Relaxed surfaces of SbAsTe3 (C2/m)

Miller indices refer to the conventional cell with roughly a = 14.3 Å, b = 4.2 Å, c = 10.7 Å, beta = 99.7°. A slab's termination, or an adsorbate's site, needn't be the most stable one. Unless it was free, the lattice is the bulk crystal's, which may come from another functional.

A (100) slab (4 As, 4 Sb and 12 Te atoms), relaxed in r2SCAN+rVV10:
20
Lattice="4.1511 0 0 0 10.3442 0 0 0 27.9808" pbc="T T F"
Te 0 5.571 7.163
Te 2.076 9.288 8.372
As 2.076 4.291 8.464
Sb 0 7.526 9.555
Te 0 2.25 9.863
Te 2.076 5.548 10.793
Sb 2.076 0.264 11.059
As 0 3.528 12.177
Te 0 8.828 12.233
Te 2.076 2.199 13.477
Te 2.076 6.434 14.504
Te 0 10.149 15.748
As 0 5.105 15.804
Sb 2.076 8.369 16.922
Te 2.076 3.085 17.188
Te 0 6.383 18.118
Sb 0 1.107 18.426
As 2.076 4.342 19.517
Te 2.076 9.689 19.609
Te 0 3.062 20.818

A (100) slab with CO added as an adsorbate (8 As, 1 C, 1 O, 8 Sb and 24 Te atoms), relaxed in r2SCAN+rVV10 with the first 20 atoms held:
42
Lattice="8.3023 0 0 0 10.3442 0 0 0 27.9808" pbc="T T F"
Te 0 5.571 5.913
Te 4.151 5.571 5.913
Te 2.076 9.288 7.122
Te 6.227 9.288 7.122
As 2.076 4.291 7.214
As 6.227 4.291 7.214
Sb 0 7.526 8.305
Sb 4.151 7.526 8.305
Te 0 2.25 8.613
Te 4.151 2.25 8.613
Te 2.076 5.548 9.543
Te 6.227 5.548 9.543
Sb 2.076 0.264 9.809
Sb 6.227 0.264 9.809
As 0 3.528 10.927
As 4.151 3.528 10.927
Te 0 8.828 10.983
Te 4.151 8.828 10.983
Te 2.076 2.199 12.227
Te 6.227 2.199 12.227
Te 2.066 6.423 13.247
Te 6.206 6.423 13.247
As 4.137 5.096 14.55
As 8.288 5.09 14.528
Te 4.139 10.163 14.491
Te 8.29 10.164 14.488
Sb 2.063 8.375 15.65
Sb 6.214 8.375 15.65
Te 2.061 3.105 15.932
Te 6.212 3.105 15.933
Te 8.289 6.374 16.837
Te 4.138 6.397 16.858
Sb 4.137 1.119 17.178
Sb 8.288 1.113 17.175
As 2.057 4.374 18.259
As 6.219 4.375 18.26
Te 2.061 9.697 18.351
Te 6.212 9.697 18.351
Te 4.137 3.099 19.555
Te 8.288 3.097 19.557
C 8.298 6.994 20.384
O -0.001 7.401 21.435

A (100) slab (4 As, 4 Sb and 12 Te atoms), relaxed in RPBE:
20
Lattice="4.1511 0 0 0 10.3442 0 0 0 27.9942" pbc="T T F"
Te 0 5.343 5.6
As 2.076 4.045 6.946
Te 2.076 9.19 6.885
Sb 0 7.353 8.027
Te 0 2.036 8.415
Te 2.076 5.357 9.278
Sb 2.076 0.041 9.664
As 0 3.348 10.746
Te 0 8.547 10.807
Te 2.076 2.05 12.092
Te 2.076 6.584 15.902
Te 0 0.086 17.188
As 0 5.285 17.248
Sb 2.076 8.592 18.33
Te 2.076 3.276 18.716
Te 0 6.597 19.579
Sb 0 1.28 19.967
As 2.076 4.588 21.048
Te 2.076 9.788 21.11
Te 0 3.291 22.394

A (100) slab with C added as an adsorbate (8 As, 1 C, 8 Sb and 24 Te atoms), relaxed in RPBE with the first 30 atoms held:
41
Lattice="8.3023 0 0 0 10.3442 0 0 0 27.9942" pbc="T T F"
Te 0 5.343 4.35
Te 4.151 5.343 4.35
Te 2.076 9.19 5.635
Te 6.227 9.19 5.635
As 2.076 4.045 5.696
As 6.227 4.045 5.696
Sb 0 7.353 6.777
Sb 4.151 7.353 6.777
Te 0 2.036 7.165
Te 4.151 2.036 7.165
Te 2.076 5.357 8.028
Te 6.227 5.357 8.028
Sb 2.076 0.041 8.414
Sb 6.227 0.041 8.414
As 0 3.348 9.496
As 4.151 3.348 9.496
Te 0 8.547 9.557
Te 4.151 8.547 9.557
Te 2.076 2.05 10.842
Te 6.227 2.05 10.842
Te 2.076 6.584 14.652
Te 6.227 6.584 14.652
Te 0 0.086 15.938
Te 4.151 0.086 15.938
As 0 5.285 15.998
As 4.151 5.285 15.998
Sb 2.076 8.592 17.08
Sb 6.227 8.592 17.08
Te 2.076 3.276 17.466
Te 6.227 3.276 17.466
Te 0.074 6.684 18.268
Te 4.182 6.521 18.501
Sb 4.085 1.277 18.735
Sb 8.138 1.373 18.937
As 2.279 4.814 19.564
As 6.323 4.765 19.93
Te 2.023 9.793 19.881
Te 6.167 9.765 19.869
C 5.511 3.84 21.323
Te 3.615 2.942 21.356
Te 7.453 2.936 21.634

A (100) slab with C added as an adsorbate (8 As, 1 C, 8 Sb and 24 Te atoms, net moment 1 μB), relaxed in RPBE with the first 30 atoms held:
41
Lattice="8.3023 0 0 0 10.3442 0 0 0 27.9942" pbc="T T F"
Te 0 5.343 4.35
Te 4.151 5.343 4.35
Te 2.076 9.19 5.635
Te 6.227 9.19 5.635
As 2.076 4.045 5.696
As 6.227 4.045 5.696
Sb 0 7.353 6.777
Sb 4.151 7.353 6.777
Te 0 2.036 7.165
Te 4.151 2.036 7.165
Te 2.076 5.357 8.028
Te 6.227 5.357 8.028
Sb 2.076 0.041 8.414
Sb 6.227 0.041 8.414
As 0 3.348 9.496
As 4.151 3.348 9.496
Te 0 8.547 9.557
Te 4.151 8.547 9.557
Te 2.076 2.05 10.842
Te 6.227 2.05 10.842
Te 2.076 6.584 14.652
Te 6.227 6.584 14.652
Te 0 0.086 15.938
Te 4.151 0.086 15.938
As 0 5.285 15.998
As 4.151 5.285 15.998
Sb 2.076 8.592 17.08
Sb 6.227 8.592 17.08
Te 2.076 3.276 17.466
Te 6.227 3.276 17.466
Te 0.02 6.62 18.304
Te 4.184 6.644 18.302
Sb 8.29 1.242 18.655
Sb 4.114 1.289 18.665
As 6.093 4.573 19.763
Te 2.065 9.788 19.84
Te 6.212 9.766 19.824
As 2.125 4.61 20.031
Te 4.219 3.303 21.189
C 1.184 3.666 21.294
Te 7.704 2.813 21.531

A (100) slab with C added as an adsorbate (8 As, 1 C, 8 Sb and 24 Te atoms, net moment 0.4 μB), relaxed in RPBE with the first 30 atoms held:
41
Lattice="8.3023 0 0 0 10.3442 0 0 0 27.9942" pbc="T T F"
Te 0 5.343 4.35
Te 4.151 5.343 4.35
Te 2.076 9.19 5.635
Te 6.227 9.19 5.635
As 2.076 4.045 5.696
As 6.227 4.045 5.696
Sb 0 7.353 6.777
Sb 4.151 7.353 6.777
Te 0 2.036 7.165
Te 4.151 2.036 7.165
Te 2.076 5.357 8.028
Te 6.227 5.357 8.028
Sb 2.076 0.041 8.414
Sb 6.227 0.041 8.414
As 0 3.348 9.496
As 4.151 3.348 9.496
Te 0 8.547 9.557
Te 4.151 8.547 9.557
Te 2.076 2.05 10.842
Te 6.227 2.05 10.842
Te 2.076 6.584 14.652
Te 6.227 6.584 14.652
Te 0 0.086 15.938
Te 4.151 0.086 15.938
As 0 5.285 15.998
As 4.151 5.285 15.998
Sb 2.076 8.592 17.08
Sb 6.227 8.592 17.08
Te 2.076 3.276 17.466
Te 6.227 3.276 17.466
Te 4.154 6.648 18.307
Te 0.004 6.754 18.378
Sb 8.301 1.249 18.607
Sb 4.155 1.384 18.97
C 0 5.276 19.784
Te 2.052 9.79 19.848
Te 6.246 9.779 19.839
As 1.654 4.318 20.094
As 6.617 4.332 20.074
Te 8.257 2.645 21.383
Te 4.217 2.64 21.552

A (100) slab with C added as an adsorbate (8 As, 1 C, 8 Sb and 24 Te atoms), relaxed in RPBE with the first 30 atoms held:
41
Lattice="8.3023 0 0 0 10.3442 0 0 0 27.9942" pbc="T T F"
Te 0 5.343 4.35
Te 4.151 5.343 4.35
Te 2.076 9.19 5.635
Te 6.227 9.19 5.635
As 2.076 4.045 5.696
As 6.227 4.045 5.696
Sb 0 7.353 6.777
Sb 4.151 7.353 6.777
Te 0 2.036 7.165
Te 4.151 2.036 7.165
Te 2.076 5.357 8.028
Te 6.227 5.357 8.028
Sb 2.076 0.041 8.414
Sb 6.227 0.041 8.414
As 0 3.348 9.496
As 4.151 3.348 9.496
Te 0 8.547 9.557
Te 4.151 8.547 9.557
Te 2.076 2.05 10.842
Te 6.227 2.05 10.842
Te 2.076 6.584 14.652
Te 6.227 6.584 14.652
Te 0 0.086 15.938
Te 4.151 0.086 15.938
As 0 5.285 15.998
As 4.151 5.285 15.998
Sb 2.076 8.592 17.08
Sb 6.227 8.592 17.08
Te 2.076 3.276 17.466
Te 6.227 3.276 17.466
Te 0.018 6.549 18.335
Te 4.164 6.622 18.295
Sb 0.034 1.189 18.716
Sb 4.317 1.344 18.981
C 2.989 3.225 19.267
As 6.452 4.54 19.858
Te 6.393 9.636 19.884
Te 2.164 9.814 19.882
As 2.659 4.014 20.889
Te 8.216 3.05 21.287
Te 5.064 2.915 21.694

A (100) slab (8 As, 8 Sb and 24 Te atoms), relaxed in RPBE with the first 30 atoms held:
40
Lattice="8.3023 0 0 0 10.3442 0 0 0 27.9942" pbc="T T F"
Te 0 5.343 4.35
Te 4.151 5.343 4.35
Te 2.076 9.19 5.635
Te 6.227 9.19 5.635
As 2.076 4.045 5.696
As 6.227 4.045 5.696
Sb 0 7.353 6.777
Sb 4.151 7.353 6.777
Te 0 2.036 7.165
Te 4.151 2.036 7.165
Te 2.076 5.357 8.028
Te 6.227 5.357 8.028
Sb 2.076 0.041 8.414
Sb 6.227 0.041 8.414
As 0 3.348 9.496
As 4.151 3.348 9.496
Te 0 8.547 9.557
Te 4.151 8.547 9.557
Te 2.076 2.05 10.842
Te 6.227 2.05 10.842
Te 2.076 6.584 14.652
Te 6.227 6.584 14.652
Te 0 0.086 15.938
Te 4.151 0.086 15.938
As 0 5.285 15.998
As 4.151 5.285 15.998
Sb 2.076 8.592 17.08
Sb 6.227 8.592 17.08
Te 2.076 3.276 17.466
Te 6.227 3.276 17.466
Te 0.001 6.597 18.335
Te 4.15 6.595 18.333
Sb 0.001 1.28 18.725
Sb 4.153 1.285 18.723
As 2.076 4.605 19.789
As 6.228 4.604 19.791
Te 2.079 9.792 19.863
Te 6.228 9.79 19.863
Te 0.001 3.314 21.138
Te 4.151 3.313 21.138

A (100) slab with H added as an adsorbate (8 As, 1 H, 8 Sb and 24 Te atoms), relaxed in RPBE with the first 30 atoms held:
41
Lattice="8.3023 0 0 0 10.3442 0 0 0 27.9942" pbc="T T F"
Te 0 5.343 4.35
Te 4.151 5.343 4.35
Te 2.076 9.19 5.635
Te 6.227 9.19 5.635
As 2.076 4.045 5.696
As 6.227 4.045 5.696
Sb 0 7.353 6.777
Sb 4.151 7.353 6.777
Te 0 2.036 7.165
Te 4.151 2.036 7.165
Te 2.076 5.357 8.028
Te 6.227 5.357 8.028
Sb 2.076 0.041 8.414
Sb 6.227 0.041 8.414
As 0 3.348 9.496
As 4.151 3.348 9.496
Te 0 8.547 9.557
Te 4.151 8.547 9.557
Te 2.076 2.05 10.842
Te 6.227 2.05 10.842
Te 2.076 6.584 14.652
Te 6.227 6.584 14.652
Te 0 0.086 15.938
Te 4.151 0.086 15.938
As 0 5.285 15.998
As 4.151 5.285 15.998
Sb 2.076 8.592 17.08
Sb 6.227 8.592 17.08
Te 2.076 3.276 17.466
Te 6.227 3.276 17.466
Te 0.025 6.631 18.294
Te 4.128 6.633 18.293
Sb 4.19 1.232 18.675
Sb 8.264 1.231 18.673
As 6.225 4.772 19.662
Te 6.229 9.739 19.838
Te 2.079 9.776 19.861
As 2.069 3.969 20.104
H 2.072 2.459 20.496
Te 4.659 3.239 21.259
Te 7.797 3.242 21.262

A (100) slab with H added as an adsorbate (8 As, 1 H, 8 Sb and 24 Te atoms), relaxed in RPBE with the first 30 atoms held:
41
Lattice="8.3023 0 0 0 10.3442 0 0 0 27.9942" pbc="T T F"
Te 0 5.343 4.35
Te 4.151 5.343 4.35
Te 2.076 9.19 5.635
Te 6.227 9.19 5.635
As 2.076 4.045 5.696
As 6.227 4.045 5.696
Sb 0 7.353 6.777
Sb 4.151 7.353 6.777
Te 0 2.036 7.165
Te 4.151 2.036 7.165
Te 2.076 5.357 8.028
Te 6.227 5.357 8.028
Sb 2.076 0.041 8.414
Sb 6.227 0.041 8.414
As 0 3.348 9.496
As 4.151 3.348 9.496
Te 0 8.547 9.557
Te 4.151 8.547 9.557
Te 2.076 2.05 10.842
Te 6.227 2.05 10.842
Te 2.076 6.584 14.652
Te 6.227 6.584 14.652
Te 0 0.086 15.938
Te 4.151 0.086 15.938
As 0 5.285 15.998
As 4.151 5.285 15.998
Sb 2.076 8.592 17.08
Sb 6.227 8.592 17.08
Te 2.076 3.276 17.466
Te 6.227 3.276 17.466
Te 0.003 6.592 18.325
Te 4.147 6.59 18.325
Sb 0.053 1.37 18.665
Sb 4.098 1.369 18.662
As 6.225 4.606 19.775
Te 6.226 9.806 19.821
Te 2.075 9.874 19.845
As 2.074 4.717 20.841
Te 4.251 3.182 21.292
Te 8.201 3.181 21.293
H 2.074 5.096 22.355

A (100) slab with H added as an adsorbate (8 As, 1 H, 8 Sb and 24 Te atoms, net moment 1 μB), relaxed in RPBE with the first 30 atoms held:
41
Lattice="8.3023 0 0 0 10.3442 0 0 0 27.9942" pbc="T T F"
Te 0 5.343 4.35
Te 4.151 5.343 4.35
Te 2.076 9.19 5.635
Te 6.227 9.19 5.635
As 2.076 4.045 5.696
As 6.227 4.045 5.696
Sb 0 7.353 6.777
Sb 4.151 7.353 6.777
Te 0 2.036 7.165
Te 4.151 2.036 7.165
Te 2.076 5.357 8.028
Te 6.227 5.357 8.028
Sb 2.076 0.041 8.414
Sb 6.227 0.041 8.414
As 0 3.348 9.496
As 4.151 3.348 9.496
Te 0 8.547 9.557
Te 4.151 8.547 9.557
Te 2.076 2.05 10.842
Te 6.227 2.05 10.842
Te 2.076 6.584 14.652
Te 6.227 6.584 14.652
Te 0 0.086 15.938
Te 4.151 0.086 15.938
As 0 5.285 15.998
As 4.151 5.285 15.998
Sb 2.076 8.592 17.08
Sb 6.227 8.592 17.08
Te 2.076 3.276 17.466
Te 6.227 3.276 17.466
Te 0 6.624 18.303
Te 4.121 6.603 18.343
Sb 0.019 1.257 18.711
Sb 4.161 1.267 18.684
As 6.073 4.668 19.705
As 2.102 4.547 19.839
Te 2.085 9.756 19.842
Te 6.227 9.787 19.857
Te 4.21 3.359 21.108
Te 0.324 3.089 21.418
H 1.552 2.074 22.023

A (401) slab (8 As, 8 Sb and 24 Te atoms), relaxed in r2SCAN+rVV10:
40
Lattice="4.1511 0 0 -2.0756 22.7545 0 0 0 28.059" pbc="T T F"
Te 0.002 0.92 7.103
Te 2.076 4.78 7.103
Te 0.002 8.63 7.657
As 2.077 0.108 8.724
Sb 0.001 3.517 8.818
Sb 2.077 6.916 9.151
As 0.002 10.199 9.71
Te 0 17.517 10.292
Te 2.076 13.53 10.445
Te 2.077 1.991 10.589
Te 2.077 21.253 10.629
Te 0.002 5.635 10.894
Te 2.078 9.222 11.204
Sb 2.075 16.242 12.003
As 0 12.785 12.113
Sb 0.001 19.694 12.342
As 0.001 0.382 12.486
Te 0 14.791 13.84
Te 2.076 3.971 13.943
Te -0.002 7.807 14.017
Te 2.077 18.408 14.042
Te -0.001 22.244 14.116
Te 2.076 11.424 14.219
As -0.001 3.078 15.573
Sb 2.075 6.521 15.717
As 2.076 13.43 15.946
Sb 0 9.972 16.056
Te -0.002 16.993 16.855
Te 2.074 20.579 17.165
Te -0.001 4.962 17.429
Te 2.074 1.469 17.47
Te -0.001 12.684 17.614
Te 2.076 8.698 17.767
As 2.073 16.016 18.349
Sb -0.002 19.298 18.908
Sb 2.075 22.698 19.241
As 2.074 3.352 19.335
Te 2.074 17.585 20.402
Te -0.002 2.54 20.956
Te 0 21.435 20.956

A (40-1) slab (8 As, 8 Sb and 24 Te atoms), relaxed in r2SCAN+rVV10:
40
Lattice="4.1511 0 0 2.0756 21.1417 0 0 0 33.4351" pbc="T T F"
Te 4.15 10.251 7.258
As 2.075 8.61 7.902
Te 2.075 12.98 9.652
Sb 4.151 10.915 10.266
Te 2.075 8.648 10.479
Te 4.151 19.687 10.63
As 2.075 18.061 11.456
Te 4.151 15.661 12.126
Sb 2.075 13.408 12.595
Te 4.151 1.683 12.995
Te 4.151 11.348 13.178
Sb 4.151 20.768 13.532
Te 2.075 18.501 14.065
Te 2.075 8.506 14.512
As 4.151 16.116 14.739
As 4.151 6.82 15.247
Te 2.076 14.457 15.544
Te 2.076 4.341 15.57
Sb 4.151 2.051 15.961
Te 4.151 21.126 16.483
Te 4.151 11.453 16.952
Sb 2.076 9.387 17.474
Te 4.151 7.097 17.865
Te 2.076 18.123 17.891
As 2.076 4.617 18.188
As 4.152 16.463 18.696
Te 4.151 2.932 18.924
Te 2.076 14.079 19.371
Sb 4.151 11.811 19.904
Te 2.076 0.09 20.257
Te 2.076 9.754 20.44
Sb 2.076 19.171 20.84
Te 4.151 16.919 21.309
As 2.076 14.518 21.979
Te 4.151 12.893 22.805
Te 4.152 2.789 22.956
Sb 2.076 0.523 23.169
Te 2.076 19.599 23.783
As 4.152 2.828 25.534
Te 2.076 1.186 26.178

A (201) slab (6 As, 6 Sb and 18 Te atoms), relaxed in r2SCAN+rVV10:
30
Lattice="4.1511 0 0 -2.0756 13.3813 0 0 0 30.2215" pbc="T T F"
Te 2.073 9.234 7.149
Te -0.001 5.404 7.619
Te 2.075 1.581 8.662
As 2.071 11.328 8.67
Sb -0.003 7.987 9.047
Sb 2.075 4.587 9.596
As -0.001 1.232 10.445
Te -0.007 10.813 10.38
Te 2.073 7.163 11.055
Te 0 3.573 11.704
Te 2.076 0.379 12.776
Te 2.075 10.142 13.398
As 2.076 2.719 14.042
Te 0 6.351 14.374
Sb 2.075 12.737 14.853
Sb 0 9.302 15.369
Te 0 2.307 15.848
As 2.075 5.939 16.18
Te 0 11.897 16.823
Te 2.075 8.278 17.445
Te 0 5.085 18.517
Te 2.078 1.495 19.166
As 0.001 7.425 19.776
Te 2.082 11.226 19.841
Sb 2.076 4.071 20.626
Sb 0.003 0.671 21.175
Te 2.076 7.077 21.56
As 0.004 10.711 21.551
Te 0.001 3.254 22.603
Te 0.003 12.805 23.073
